Relaxed surfaces of In3NiCu (P3m1)

Miller indices refer to the conventional cell with roughly a = 4.4 Å, c = 5.3 Å. A slab's termination, or an adsorbate's site, needn't be the most stable one. Unless it was free, the lattice is the bulk crystal's, which may come from another functional.

A (11-20) slab with H added as an adsorbate (4 Cu, 1 H, 12 In and 4 Ni atoms), relaxed in RPBE with the first 10 atoms held:
21
Lattice="5.4293 0 0 0 7.9285 0 0 0 21.2063" pbc="T T F"
In 1.891 6.73 5.574
In 3.464 1.438 5.736
In 0.279 3.967 5.763
Cu 4.643 6.641 5.925
Ni 0.696 1.348 6.082
In 3.386 5.26 8.019
In 1.946 2.554 8.235
Cu 4.668 2.646 8.217
In 0.088 7.843 8.183
Ni 0.656 5.179 8.294
Ni 0.7 1.221 10.513
In 0.084 3.88 10.502
In 1.899 6.514 10.468
In 3.455 1.253 10.623
Cu 4.638 6.571 10.557
Cu 4.803 2.679 12.82
Ni 0.527 5.177 12.751
In 3.293 5.51 13.047
In 0.252 7.861 13.04
In 2.062 2.596 13.058
H 5.384 4.047 13.743

A (11-20) slab with H added as an adsorbate (4 Cu, 1 H, 12 In and 4 Ni atoms), relaxed in RPBE with the first 10 atoms held:
21
Lattice="5.4293 0 0 0 7.9285 0 0 0 21.2063" pbc="T T F"
In 1.891 6.73 5.574
In 3.464 1.438 5.736
In 0.279 3.967 5.763
Cu 4.643 6.641 5.925
Ni 0.696 1.348 6.082
In 3.386 5.26 8.019
In 1.946 2.554 8.235
Cu 4.668 2.646 8.217
In 0.088 7.843 8.183
Ni 0.656 5.179 8.294
Ni 0.677 1.192 10.426
In 1.971 6.559 10.44
Cu 4.69 6.632 10.517
In 0.202 3.884 10.569
In 3.396 1.37 10.69
Ni 0.779 5.432 12.711
Cu 4.618 2.684 12.831
In 0.176 0.068 12.933
In 3.527 5.331 12.91
In 1.871 2.751 13.225
H 1.504 6.218 13.828

A (11-20) slab with CO added as an adsorbate (1 C, 4 Cu, 12 In, 4 Ni and 1 O atoms), relaxed in RPBE with the first 10 atoms held:
22
Lattice="5.4293 0 0 0 7.9285 0 0 0 21.2063" pbc="T T F"
In 1.891 6.73 5.574
In 3.464 1.438 5.736
In 0.279 3.967 5.763
Cu 4.643 6.641 5.925
Ni 0.696 1.348 6.082
In 3.386 5.26 8.019
In 1.946 2.554 8.235
Cu 4.668 2.646 8.217
In 0.088 7.843 8.183
Ni 0.656 5.179 8.294
Ni 0.685 1.207 10.39
In 1.935 6.564 10.465
Cu 4.652 6.553 10.464
In 3.414 1.342 10.64
In 0.251 3.885 10.602
Cu 4.691 2.594 12.766
In 3.429 5.202 12.768
In 0.177 7.878 12.86
Ni 0.676 5.18 13.044
In 1.963 2.484 13.282
C 0.729 5.271 14.816
O 0.756 5.322 15.977

A (11-20) slab (4 Cu, 12 In and 4 Ni atoms), relaxed in RPBE with the first 10 atoms held:
20
Lattice="5.4293 0 0 0 7.9285 0 0 0 21.2063" pbc="T T F"
In 1.891 6.73 5.574
In 3.464 1.438 5.736
In 0.279 3.967 5.763
Cu 4.643 6.641 5.925
Ni 0.696 1.348 6.082
In 3.386 5.26 8.019
In 1.946 2.554 8.235
Cu 4.668 2.646 8.217
In 0.088 7.843 8.183
Ni 0.656 5.179 8.294
Ni 0.645 1.216 10.409
In 0.099 3.886 10.537
In 1.953 6.527 10.488
Cu 4.68 6.634 10.509
In 3.377 1.318 10.739
Ni 0.699 5.336 12.632
Cu 4.637 2.709 12.813
In 0.301 0.035 12.969
In 3.483 5.426 13
In 1.879 2.813 13.182
